Relaxed crystal structures

AuVO4 (P-1), relaxed in r2SCAN+U:
{"group": "P-1", "cell": {"a": 4.953, "b": 4.838, "c": 6.251, "alpha": 86.27, "beta": 75.03, "gamma": 83.97}, "sites": [["Au", "2i", -0.0009, 0.2608, 0.3492], ["V", "2i", 0.4527, 0.2489, 0.8568], ["O", "2i", 0.2558, 0.9231, 0.3872], ["O", "2i", 0.2769, 0.4261, 0.6828], ["O", "2i", 0.2906, 0.965, 0.9371], ["O", "2i", 0.2839, 0.4398, 0.1156]]}
